Relaxed structures from a DFT study of interstitial Cu inside the layer in free-standing monolayer InSe

They can include metastable forms and reference structures, such as a clean host or a free molecule. Learned potentials proposed many of the starting structures, and made any amorphous part.

A slab (CuIn72Se72, charge -2, net moment 1 μB), relaxed in r2SCAN+rVV10:
145
Lattice="24.0428 0 0 -12.0214 20.8217 0 0 0 21" pbc="T T F"
Se 0.15 2.398 7.376
Se 19.882 2.399 7.38
Se 10.017 19.49 7.381
Se 8.009 2.311 7.832
Se 12.023 2.311 7.832
Se 6.018 5.787 7.817
Se 10.016 5.78 7.836
Se 14.014 5.788 7.817
Se -3.999 9.229 7.821
Se -0.011 9.228 7.822
Se 4.003 9.25 7.832
Se 8.01 9.254 7.836
Se 12.022 9.254 7.835
Se 16.03 9.251 7.831
Se -6.017 12.72 7.844
Se -2.004 12.715 7.836
Se 2.007 12.72 7.845
Se 6.01 12.727 7.832
Se 10.016 12.713 7.817
Se 14.023 12.727 7.831
Se -8.031 16.213 7.821
Se -4.015 16.197 7.836
Se 0.007 16.198 7.837
Se 4.023 16.213 7.822
Se -6.037 19.667 7.822
Se -2.005 19.669 7.845
Se 2.027 19.668 7.822
Se 3.999 2.337 7.868
Se 16.034 2.338 7.867
Se 2.02 5.763 7.868
Se 18.012 5.764 7.867
Se 8.039 16.187 7.867
Se 11.995 16.186 7.867
Se -2.006 5.66 7.963
Se -10.125 19.724 7.963
Se 6.115 19.725 7.964
In 20.333 0.171 8.832
In 23.744 0.172 8.833
In 22.039 3.123 8.831
In 3.987 0.017 9.117
In 16.046 0.019 9.116
In 1.881 3.398 9.078
In 18.15 3.401 9.079
In 6.011 3.483 9.111
In 10.016 3.461 9.107
In 14.021 3.483 9.111
In 0.005 6.913 9.117
In 4.019 6.934 9.111
In 8.01 6.938 9.108
In 12.021 6.938 9.107
In 16.013 6.935 9.11
In 20.026 6.913 9.116
In -5.998 10.392 9.105
In -2.005 10.39 9.105
In 1.988 10.391 9.106
In 6.002 10.414 9.107
In 10.016 10.412 9.107
In 14.03 10.414 9.106
In -8.024 13.901 9.105
In -4.008 13.88 9.107
In -0.001 13.88 9.108
In 4.014 13.901 9.105
In 8.024 13.871 9.111
In 12.009 13.871 9.11
In -2.005 17.35 9.108
In -6.028 17.359 9.105
In 2.02 17.36 9.105
In 6.036 17.357 9.116
In 13.998 17.356 9.116
In 10.018 17.488 9.079
In -4.031 20.817 9.106
In 0.021 20.817 9.106
Cu 22.037 1.156 10.5
In 3.987 0.018 11.886
In 16.046 0.019 11.885
In 1.88 3.398 11.921
In 18.15 3.4 11.922
In 6.011 3.483 11.892
In 10.016 3.461 11.896
In 14.021 3.483 11.891
In 0.006 6.913 11.886
In 4.019 6.934 11.892
In 8.01 6.938 11.896
In 12.022 6.938 11.895
In 16.013 6.934 11.891
In 20.026 6.913 11.885
In -5.998 10.392 11.897
In -2.005 10.39 11.897
In 1.988 10.391 11.898
In 6.002 10.413 11.896
In 10.016 10.412 11.895
In 14.03 10.414 11.895
In -8.024 13.901 11.897
In -4.008 13.88 11.895
In -0.001 13.88 11.895
In 4.014 13.901 11.897
In 8.024 13.871 11.892
In 12.009 13.871 11.891
In -2.004 17.35 11.895
In -6.028 17.359 11.897
In 2.02 17.36 11.897
In 6.036 17.357 11.885
In 13.998 17.356 11.886
In 10.017 17.489 11.922
In -4.031 20.817 11.898
In 0.021 20.817 11.898
In 20.334 0.172 12.169
In 23.743 0.171 12.169
In 22.038 3.123 12.17
Se -2.006 5.66 13.039
Se -10.125 19.724 13.04
Se 6.116 19.725 13.037
Se 3.997 2.337 13.134
Se 16.034 2.338 13.134
Se 2.02 5.762 13.134
Se 18.012 5.764 13.135
Se 8.039 16.187 13.134
Se 11.995 16.187 13.135
Se 8.009 2.311 13.172
Se 12.023 2.311 13.171
Se 6.018 5.787 13.187
Se 10.016 5.78 13.167
Se 14.014 5.788 13.185
Se -3.999 9.229 13.181
Se -0.011 9.228 13.181
Se 4.003 9.25 13.171
Se 8.01 9.254 13.167
Se 12.022 9.254 13.167
Se 16.03 9.251 13.17
Se -6.017 12.72 13.158
Se -2.005 12.715 13.166
Se 2.007 12.72 13.158
Se 6.01 12.727 13.171
Se 10.016 12.713 13.186
Se 14.023 12.727 13.17
Se -8.031 16.213 13.181
Se -4.015 16.197 13.166
Se 0.007 16.198 13.165
Se 4.023 16.214 13.181
Se -6.037 19.667 13.182
Se -2.005 19.669 13.158
Se 2.028 19.668 13.181
Se 0.149 2.398 13.624
Se 19.882 2.399 13.622
Se 10.016 19.49 13.622

A slab (CuIn72Se72, net moment 1 μB), relaxed in r2SCAN+rVV10:
145
Lattice="24.0428 0 0 -12.0214 20.8217 0 0 0 21" pbc="T T F"
In 24.036 0.004 6.912
Se 4.02 2.321 8.696
Se 8.019 2.313 8.713
Se 12.024 2.314 8.706
Se 16.028 2.312 8.715
Se 20.026 2.32 8.695
Se -2 5.778 8.704
Se 2.004 5.78 8.702
Se 6.012 5.788 8.714
Se 10.02 5.785 8.708
Se 14.027 5.785 8.708
Se 18.035 5.787 8.714
Se 0.001 9.247 8.717
Se -4.005 9.255 8.709
Se 4.009 9.256 8.709
Se 8.016 9.255 8.706
Se 12.023 9.255 8.708
Se 16.03 9.255 8.706
Se -6.008 12.725 8.709
Se -2.002 12.726 8.708
Se 2.005 12.726 8.708
Se 6.012 12.726 8.709
Se 10.017 12.724 8.715
Se 14.029 12.724 8.714
Se -8.017 16.2 8.706
Se -4.012 16.199 8.716
Se 0.002 16.195 8.708
Se 4.016 16.2 8.718
Se 8.019 16.2 8.704
Se 12.023 16.182 8.695
Se -6.014 19.668 8.704
Se -2.001 19.665 8.709
Se 2.006 19.666 8.709
Se 6.018 19.667 8.704
Se 0.002 2.201 9.01
Se -10.112 19.721 8.998
Se 10.116 19.722 9.011
Cu 0.002 -0.001 9.985
In 4.047 0.039 10.019
In 12.023 0.002 9.984
In 19.995 0.042 10.022
In 2.06 3.488 10.021
In 6.019 3.475 9.989
In 10.023 3.472 9.985
In 14.023 3.472 9.985
In 18.028 3.475 9.989
In 21.986 3.485 10.023
In -3.997 6.942 9.985
In 0.002 6.928 9.989
In 4.001 6.942 9.984
In 8.018 6.944 9.985
In 12.024 6.942 9.983
In 16.029 6.944 9.985
In -6.009 10.411 9.984
In -2.002 10.412 9.985
In 2.005 10.412 9.985
In 6.013 10.411 9.984
In 10.018 10.408 9.985
In 14.028 10.408 9.985
In -8.008 13.888 9.985
In -4.005 13.882 9.985
In 0.002 13.882 9.984
In 4.008 13.882 9.985
In 8.012 13.889 9.985
In 12.024 13.874 9.989
In 10.034 17.295 10.022
In 14.01 17.299 10.022
In -6.02 17.359 9.989
In -2.002 17.352 9.985
In 2.005 17.352 9.985
In 6.024 17.359 9.99
In -4.008 20.817 9.984
In 4.012 20.816 9.986
In 0 0.003 12.54
In 4.03 0.012 12.796
In 12.023 0.002 12.768
In 20.011 0.014 12.8
In 2.028 3.488 12.798
In 6.007 3.468 12.777
In 10.021 3.472 12.769
In 14.025 3.472 12.769
In 18.04 3.468 12.778
In 22.016 3.486 12.8
In -3.999 6.943 12.772
In 0.002 6.935 12.777
In 4.003 6.943 12.772
In 8.017 6.943 12.769
In 12.023 6.942 12.769
In 16.029 6.943 12.769
In -6.01 10.412 12.768
In -2.003 10.414 12.769
In 2.006 10.414 12.769
In 6.013 10.411 12.768
In 10.019 10.41 12.769
In 14.027 10.41 12.769
In -8.008 13.886 12.772
In -4.005 13.881 12.769
In 0.002 13.882 12.769
In 4.008 13.88 12.769
In 8.011 13.887 12.773
In 12.024 13.889 12.778
In 10.016 17.325 12.8
In 14.025 17.328 12.8
In -6.014 17.357 12.777
In -2.001 17.352 12.769
In 2.003 17.352 12.77
In 6.017 17.355 12.779
In -4.007 20.817 12.772
In 4.011 20.816 12.773
Se 0.001 2.281 13.962
Se 8.019 2.313 14.041
Se 12.023 2.315 14.045
Se 16.027 2.313 14.041
Se 6.012 5.788 14.041
Se 10.02 5.785 14.044
Se 14.027 5.785 14.044
Se 18.034 5.788 14.041
Se -4.007 9.258 14.044
Se 0.002 9.257 14.041
Se 4.01 9.258 14.044
Se 8.016 9.255 14.045
Se 12.023 9.255 14.044
Se 16.03 9.255 14.045
Se -6.007 12.723 14.045
Se -2.001 12.726 14.045
Se 2.004 12.726 14.046
Se 6.01 12.723 14.044
Se 10.017 12.724 14.041
Se 14.03 12.723 14.041
Se -4.005 16.195 14.041
Se 0.001 16.195 14.046
Se 4.007 16.195 14.041
Se -10.047 19.684 13.964
Se -1.999 19.665 14.044
Se 2.002 19.665 14.045
Se 10.049 19.683 13.962
Se 4.022 2.321 14.083
Se 20.023 2.322 14.088
Se -2.003 5.801 14.07
Se 2.007 5.801 14.072
Se -8.001 16.188 14.067
Se 8.002 16.187 14.072
Se 12.023 16.18 14.086
Se -5.996 19.66 14.068
Se 5.998 19.659 14.072

A slab (CuIn72Se72, net moment 1 μB), relaxed in HSE06:
145
Lattice="24.2335 0 0 -12.1167 20.9868 0 0 0 21" pbc="T T F"
In 0.005 0.001 6.898
Se 4.054 2.34 8.749
Se 20.181 2.34 8.746
Se 12.117 16.307 8.747
Se 8.081 2.331 8.767
Se 12.116 2.332 8.758
Se 16.152 2.331 8.765
Se -2.019 5.828 8.755
Se 2.02 5.828 8.756
Se 6.059 5.833 8.767
Se 10.097 5.83 8.76
Se 14.136 5.83 8.759
Se 18.175 5.833 8.765
Se -4.039 9.328 8.761
Se 0 9.322 8.768
Se 4.039 9.328 8.762
Se 8.078 9.327 8.759
Se 12.116 9.327 8.76
Se 16.156 9.328 8.758
Se -6.058 12.825 8.76
Se -2.019 12.826 8.759
Se 2.019 12.825 8.759
Se 6.058 12.825 8.761
Se 10.095 12.823 8.767
Se 14.139 12.823 8.766
Se -8.079 16.324 8.755
Se -4.044 16.326 8.767
Se 0 16.323 8.759
Se 4.044 16.326 8.767
Se 8.079 16.324 8.755
Se -6.06 19.822 8.756
Se -2.019 19.821 8.761
Se 2.018 19.821 8.76
Se 6.059 19.821 8.755
Se 0.001 2.231 9.024
Se -10.185 19.872 9.023
Se 10.184 19.871 9.024
In 4.069 0.032 10.039
In 12.117 0.001 10.014
In 20.162 0.034 10.039
Cu 24.229 0 10.012
In 2.064 3.509 10.04
In 6.066 3.502 10.021
In 10.101 3.498 10.016
In 14.132 3.499 10.015
In 18.167 3.502 10.019
In 22.17 3.508 10.039
In -4.033 6.997 10.015
In 0 6.985 10.018
In 4.033 6.996 10.016
In 8.08 6.998 10.016
In 12.117 6.996 10.014
In 16.153 6.998 10.015
In -6.059 10.493 10.014
In -2.02 10.494 10.014
In 2.02 10.494 10.015
In 6.059 10.493 10.015
In 10.096 10.49 10.016
In 14.137 10.49 10.015
In -8.074 13.996 10.015
In -4.039 13.991 10.014
In 0 13.991 10.013
In 4.038 13.991 10.015
In 8.074 13.996 10.016
In 12.117 13.982 10.02
In 10.11 17.445 10.039
In 14.124 17.446 10.039
In -6.067 17.495 10.017
In -2.019 17.489 10.015
In 2.019 17.489 10.014
In 6.068 17.494 10.018
In -4.041 20.982 10.016
In 4.041 20.981 10.015
In -0.001 0 12.645
In 4.066 0.012 12.831
In 12.117 0.001 12.813
In 20.166 0.013 12.831
In 2.045 3.516 12.832
In 6.054 3.495 12.823
In 10.099 3.498 12.814
In 14.134 3.498 12.813
In 18.179 3.495 12.821
In 22.189 3.515 12.831
In -4.034 6.998 12.816
In 0 6.991 12.82
In 4.035 6.997 12.818
In 8.079 6.997 12.815
In 12.117 6.996 12.813
In 16.154 6.997 12.813
In -6.059 10.493 12.813
In -2.02 10.495 12.813
In 2.02 10.495 12.814
In 6.059 10.493 12.814
In 10.097 10.491 12.814
In 14.137 10.491 12.813
In -8.073 13.994 12.816
In -4.038 13.99 12.813
In 0 13.991 12.813
In 4.038 13.99 12.813
In 8.073 13.994 12.817
In 12.117 13.996 12.822
In -6.062 17.492 12.82
In -2.018 17.489 12.813
In 2.018 17.489 12.813
In 6.062 17.491 12.82
In 10.094 17.459 12.832
In 14.139 17.459 12.831
In -4.04 20.982 12.817
In 4.039 20.982 12.816
Se 0 2.316 13.994
Se -10.112 19.829 13.993
Se 10.111 19.829 13.994
Se 4.05 2.338 14.102
Se 8.081 2.33 14.066
Se 12.117 2.332 14.068
Se 16.153 2.331 14.064
Se 20.183 2.339 14.101
Se -2.021 5.844 14.088
Se 2.021 5.844 14.09
Se 6.059 5.833 14.066
Se 10.098 5.83 14.067
Se 14.136 5.83 14.067
Se 18.175 5.833 14.064
Se -4.04 9.33 14.067
Se 0 9.329 14.064
Se 4.04 9.331 14.068
Se 8.078 9.328 14.069
Se 12.117 9.327 14.067
Se 16.156 9.327 14.068
Se -6.056 12.823 14.067
Se -2.019 12.826 14.067
Se 2.018 12.826 14.068
Se 6.056 12.823 14.068
Se 10.095 12.823 14.065
Se 14.139 12.823 14.064
Se -8.066 16.315 14.088
Se -4.038 16.322 14.063
Se 0 16.322 14.067
Se 4.037 16.323 14.064
Se 8.066 16.315 14.089
Se 12.117 16.31 14.101
Se -6.045 19.815 14.089
Se -2.016 19.82 14.067
Se 2.016 19.82 14.067
Se 6.045 19.815 14.089

A slab (CuIn72Se72, net moment 1 μB), relaxed in HSE06:
145
Lattice="24.2335 0 0 -12.1167 20.9868 0 0 0 21" pbc="T T F"
Se 9.976 19.75 7.508
Se 0.006 2.326 8.048
Se 12.116 2.337 8.044
Se 16.157 2.341 8.019
Se 10.099 5.83 8.046
Se 14.142 5.835 8.035
Se 18.188 5.831 8.031
Se -4.028 9.331 8.039
Se 8.082 9.324 8.044
Se 12.124 9.329 8.035
Se 16.165 9.333 8.035
Se -6.049 12.833 8.039
Se -2.013 12.829 8.044
Se 2.025 12.823 8.041
Se 6.065 12.824 8.033
Se 10.106 12.822 8.019
Se 14.144 12.835 8.032
Se 0.001 16.328 8.041
Se 4.031 16.319 8.013
Se 8.088 16.318 8.04
Se -10.1 19.828 8.049
Se 2.022 19.827 8.033
Se 6.06 19.832 8.041
Se 4.026 2.324 8.112
Se 8.071 2.336 8.063
Se 20.22 2.338 8.065
Se -2.004 5.831 8.06
Se 2.021 5.802 8.087
Se 6.058 5.821 8.063
Se 0.01 9.324 8.052
Se 4.043 9.319 8.051
Se -8.069 16.335 8.06
Se -4.037 16.333 8.052
Se 12.135 16.342 8.066
Se -6.082 19.836 8.088
Se -2.025 19.828 8.051
In 10.104 17.654 9.135
In 8.225 20.91 9.135
In 11.954 20.893 9.113
In 8.073 0.004 9.316
In 12.119 0.003 9.294
In 16.157 0.015 9.28
In -1.989 3.499 9.315
In 6.058 3.497 9.334
In 10.097 3.5 9.304
In 14.142 3.503 9.287
In 18.173 3.497 9.282
In -4.031 7 9.294
In 0.012 6.997 9.32
In 4.04 6.989 9.316
In 8.08 6.994 9.304
In 12.122 6.998 9.291
In 16.166 6.998 9.284
In -6.048 10.499 9.288
In -2.01 10.496 9.298
In 2.027 10.494 9.302
In 6.062 10.494 9.294
In 10.104 10.495 9.287
In 14.144 10.501 9.284
In -8.07 13.995 9.294
In -4.032 13.998 9.298
In 0.008 13.995 9.294
In 4.046 13.994 9.283
In 8.092 13.984 9.28
In 12.115 13.989 9.282
In -10.081 17.514 9.316
In -6.051 17.498 9.32
In -2.015 17.495 9.302
In 2.026 17.494 9.283
In 6.052 17.485 9.251
In 4.002 -0.001 9.372
In 2 3.466 9.371
Cu 10.27 19.921 10.849
In 6.055 17.487 12.04
In 8.1 0.004 12.114
In 12.133 0.005 12.093
In 16.156 0.024 12.073
In 20.218 0.013 12.064
In 0.31 0.179 12.086
In -1.974 3.523 12.111
In 6.064 3.501 12.132
In 10.104 3.503 12.103
In 14.144 3.505 12.088
In 18.163 3.516 12.074
In -4.032 7.011 12.091
In 0.012 7.012 12.119
In 4.054 7.012 12.114
In 8.085 6.998 12.103
In 12.124 7 12.09
In 16.164 7.001 12.084
In -6.047 10.5 12.087
In -2.009 10.502 12.097
In 2.032 10.504 12.101
In 6.071 10.505 12.093
In 10.107 10.496 12.088
In 14.146 10.497 12.084
In -8.061 13.989 12.092
In -4.026 13.996 12.097
In 0.014 13.999 12.093
In 4.053 14.001 12.083
In 8.099 13.979 12.073
In 12.127 13.971 12.074
In -10.052 17.515 12.112
In -6.038 17.491 12.12
In -2.004 17.494 12.101
In 2.035 17.496 12.083
In 10.12 17.502 12.064
In 2.01 3.518 12.172
In -8.065 20.968 12.173
Se 12.131 2.337 13.347
Se 16.164 2.341 13.347
Se 20.2 2.329 13.289
Se 14.146 5.836 13.34
Se 18.182 5.835 13.343
Se -4.033 9.339 13.348
Se 8.09 9.337 13.347
Se 12.127 9.333 13.34
Se 16.165 9.332 13.338
Se -6.045 12.824 13.349
Se -2.004 12.834 13.349
Se 2.038 12.841 13.346
Se 6.076 12.844 13.341
Se 10.109 12.828 13.347
Se 14.145 12.828 13.343
Se 0.023 16.331 13.346
Se 4.061 16.336 13.337
Se 8.1 16.346 13.282
Se 12.117 16.328 13.289
Se 2.045 19.826 13.341
Se 6.09 19.828 13.282
Se 10.201 19.88 13.334
Se 4.048 2.337 13.393
Se 8.095 2.336 13.371
Se 6.071 5.842 13.371
Se 10.111 5.837 13.353
Se -2.024 5.856 13.361
Se 2.038 5.873 13.387
Se 0.01 9.35 13.362
Se 4.056 9.351 13.358
Se -8.056 16.306 13.362
Se -4.014 16.32 13.362
Se -6.011 19.815 13.387
Se -1.99 19.824 13.358
Se -0.012 2.439 13.492
Se -10.01 19.757 13.492

A slab (CuIn72Se72, charge -1), relaxed in HSE06:
145
Lattice="24.2335 0 0 -12.1167 20.9868 0 0 0 21" pbc="T T F"
Se 8.082 2.333 7.841
Se 12.113 2.334 7.841
Se 0.01 2.389 7.806
Se 20.185 2.39 7.806
Se 6.062 5.832 7.841
Se 10.098 5.83 7.841
Se 14.134 5.833 7.84
Se 2.028 5.852 7.835
Se 18.168 5.853 7.835
Se -4.036 9.335 7.84
Se 0 9.335 7.84
Se 4.037 9.329 7.839
Se 8.078 9.324 7.84
Se 12.118 9.324 7.84
Se 16.16 9.33 7.838
Se -6.05 12.823 7.839
Se -2.018 12.826 7.84
Se 2.014 12.823 7.84
Se 6.044 12.808 7.835
Se 14.153 12.807 7.834
Se -4.032 16.319 7.839
Se -0.005 16.319 7.84
Se 8.034 16.288 7.807
Se 12.164 16.286 7.802
Se -10.043 19.802 7.806
Se -6.034 19.817 7.834
Se -2.019 19.818 7.839
Se 1.996 19.817 7.835
Se 6.004 19.802 7.807
Se 4.044 2.335 7.855
Se 16.152 2.335 7.856
Se -2.018 5.841 7.854
Se 10.098 12.821 7.855
Se -8.067 16.318 7.853
Se 4.03 16.318 7.854
Se 10.096 19.822 8.124
In 8.092 0.004 9.098
In 12.104 0.004 9.098
In 0.201 0.117 9.087
In 19.992 0.119 9.088
In -2.019 3.512 9.097
In 2.038 3.536 9.095
In 6.072 3.506 9.099
In 10.098 3.502 9.098
In 14.123 3.506 9.099
In 18.158 3.538 9.095
In -4.045 7.011 9.098
In 0.008 7.011 9.099
In 4.05 7.005 9.098
In 8.082 6.994 9.098
In 12.114 6.994 9.098
In 16.146 7.005 9.098
In -6.056 10.495 9.097
In -2.018 10.498 9.098
In 2.019 10.494 9.098
In 6.056 10.481 9.098
In 10.098 10.478 9.098
In 14.14 10.48 9.097
In -8.067 13.978 9.097
In -4.034 13.989 9.098
In -0.003 13.989 9.098
In 4.031 13.978 9.099
In 8.054 13.957 9.095
In 12.143 13.957 9.094
In 10.101 17.257 9.085
In -10.085 17.482 9.095
In -6.041 17.488 9.098
In -2.019 17.488 9.097
In 2.004 17.488 9.098
In 6.046 17.484 9.097
In -8.035 20.983 9.095
In 3.997 20.983 9.095
Cu 10.104 19.82 10.503
In 8.092 0.004 11.903
In 12.105 0.004 11.903
In 0.201 0.116 11.918
In 19.993 0.118 11.917
In -2.02 3.512 11.905
In 2.038 3.536 11.907
In 6.072 3.506 11.903
In 10.098 3.502 11.903
In 14.124 3.506 11.903
In 18.159 3.537 11.907
In -4.045 7.011 11.903
In 0.008 7.011 11.903
In 4.05 7.005 11.903
In 8.082 6.994 11.903
In 12.114 6.994 11.903
In 16.146 7.005 11.903
In -6.056 10.494 11.902
In -2.018 10.498 11.902
In 2.019 10.494 11.903
In 6.056 10.481 11.903
In 10.098 10.478 11.902
In 14.14 10.48 11.902
In -8.067 13.978 11.902
In -4.034 13.989 11.902
In -0.003 13.989 11.902
In 4.031 13.978 11.903
In 8.054 13.957 11.906
In 12.143 13.957 11.906
In 10.099 17.256 11.916
In -10.085 17.481 11.904
In -6.041 17.488 11.902
In -2.019 17.488 11.903
In 2.004 17.488 11.903
In 6.046 17.483 11.905
In -8.035 20.983 11.906
In 3.997 20.983 11.907
Se 10.096 19.821 12.881
Se 4.044 2.334 13.147
Se 16.152 2.335 13.146
Se -2.019 5.841 13.148
Se 10.099 12.82 13.145
Se -8.068 16.318 13.147
Se 4.03 16.318 13.148
Se 8.082 2.333 13.16
Se 12.114 2.334 13.16
Se 0.01 2.389 13.196
Se 20.186 2.391 13.198
Se 6.062 5.833 13.16
Se 10.098 5.83 13.16
Se 14.134 5.833 13.16
Se 2.028 5.852 13.166
Se 18.168 5.853 13.166
Se -4.036 9.335 13.16
Se -0.001 9.335 13.161
Se 4.037 9.329 13.162
Se 8.078 9.324 13.16
Se 12.119 9.324 13.16
Se 16.16 9.33 13.161
Se -6.05 12.823 13.16
Se -2.019 12.826 13.16
Se 2.013 12.823 13.161
Se 6.044 12.807 13.166
Se 14.154 12.807 13.165
Se -4.033 16.318 13.16
Se -0.005 16.318 13.161
Se 8.034 16.287 13.195
Se 12.163 16.286 13.197
Se -10.042 19.8 13.195
Se -6.034 19.817 13.166
Se -2.019 19.818 13.162
Se 1.996 19.817 13.167
Se 6.004 19.801 13.197

A slab (CuIn72Se72, charge -1), relaxed in HSE06:
145
Lattice="24.2335 0 0 -12.1167 20.9868 0 0 0 21" pbc="T T F"
Se 9.871 19.691 7.575
Se 16.147 2.335 7.931
Se 6.032 12.795 7.931
Se 10.096 12.816 7.931
Se 3.994 16.298 7.921
Se 8.031 16.274 7.905
Se 1.979 19.814 7.931
Se 5.992 19.805 7.905
Se 0.008 2.337 7.975
Se 8.058 2.327 8.006
Se 12.103 2.334 7.959
Se 20.209 2.325 7.965
Se -2.008 5.817 8.006
Se 2.011 5.784 8.013
Se 6.044 5.816 8.006
Se 10.088 5.824 7.971
Se 14.133 5.832 7.951
Se 18.181 5.826 7.95
Se -4.041 9.321 7.961
Se -0.007 9.303 7.99
Se 4.024 9.298 7.982
Se 8.072 9.315 7.96
Se 12.117 9.324 7.951
Se 16.155 9.327 7.955
Se -6.065 12.827 7.961
Se -2.034 12.817 7.964
Se 1.997 12.804 7.957
Se 14.136 12.832 7.95
Se -8.083 16.339 8.005
Se -4.064 16.33 7.99
Se -0.03 16.315 7.957
Se 12.118 16.339 7.965
Se -10.089 19.826 7.974
Se -6.103 19.837 8.014
Se -2.053 19.823 7.982
Se 4.013 2.317 8.115
In 11.888 20.855 8.975
In 6.028 17.472 9.149
In 10.042 17.541 9.114
In 8.095 20.913 9.115
In 10.088 3.492 9.23
In 14.136 3.495 9.198
In 18.18 3.482 9.194
In -4.036 6.987 9.221
In 8.068 6.991 9.23
In 12.115 6.995 9.208
In 16.162 6.99 9.202
In -6.058 10.494 9.21
In -2.026 10.484 9.221
In 2.01 10.478 9.227
In 6.046 10.478 9.208
In 10.095 10.495 9.199
In 14.135 10.502 9.202
In -8.084 13.999 9.221
In -4.05 13.991 9.221
In -0.014 13.983 9.212
In 4.024 13.976 9.191
In 8.058 13.967 9.174
In 12.105 14.003 9.194
In -2.038 17.489 9.227
In 1.998 17.484 9.191
In -0.02 20.984 9.208
In 4.007 20.982 9.174
In -2 3.465 9.257
In 6.055 3.496 9.292
In 0.02 6.967 9.261
In 4.005 6.965 9.252
In -10.116 17.522 9.256
In -6.074 17.522 9.26
In -4.083 20.973 9.252
In 3.964 -0.002 9.391
In 1.981 3.435 9.391
Cu 10.939 20.308 11.257
In 1.147 0.663 11.549
In 6.045 17.482 11.946
In 12.137 0 12.004
In 16.145 0.002 11.968
In 10.111 3.499 12.028
In 14.151 3.498 11.997
In 18.194 3.488 11.989
In -4.03 6.994 12.017
In 8.086 7.007 12.028
In 12.124 7 12.006
In 16.166 6.992 12.001
In -6.056 10.495 12.009
In -2.026 10.498 12.019
In 2.02 10.501 12.026
In 6.069 10.511 12.004
In 10.104 10.507 11.997
In 14.138 10.505 12.001
In -8.075 14 12.017
In -4.039 13.984 12.019
In -0.003 13.99 12.011
In 4.038 13.991 11.99
In 8.073 13.981 11.968
In 12.117 14.013 11.989
In -2.013 17.486 12.026
In 2.018 17.489 11.99
In 10.068 17.527 11.951
In 8.096 20.943 11.951
In -1.937 3.463 12.057
In 6.084 3.513 12.084
In 0.011 7.01 12.066
In 4.051 7.035 12.054
In -6.041 17.491 12.066
In -10.086 17.578 12.057
In -3.999 20.978 12.054
In 2.034 3.664 12.19
In -7.928 20.917 12.19
Se 16.165 2.325 13.241
Se 20.2 2.291 13.208
Se 10.096 12.838 13.241
Se 4.039 16.323 13.234
Se 8.06 16.311 13.19
Se 12.084 16.349 13.207
Se 6.039 19.812 13.19
Se 8.12 2.331 13.309
Se 12.141 2.332 13.262
Se 4.083 2.358 13.334
Se -2.029 5.839 13.278
Se 10.113 5.839 13.273
Se 14.144 5.83 13.253
Se 18.176 5.818 13.256
Se 6.079 5.867 13.309
Se -4.046 9.331 13.271
Se 8.09 9.349 13.263
Se 12.12 9.335 13.254
Se 16.153 9.326 13.253
Se -0.008 9.363 13.289
Se 4.06 9.379 13.285
Se -6.059 12.818 13.271
Se -2.017 12.827 13.273
Se 2.023 12.84 13.263
Se 6.06 12.84 13.251
Se 14.126 12.832 13.256
Se -8.075 16.31 13.278
Se -4.013 16.299 13.289
Se 0.014 16.319 13.263
Se -1.965 19.814 13.284
Se 2.032 19.816 13.25
Se 10.026 19.78 13.31
Se 0.038 2.44 13.408
Se 2.052 6.002 13.425
Se -9.986 19.8 13.407
Se -5.894 19.764 13.424
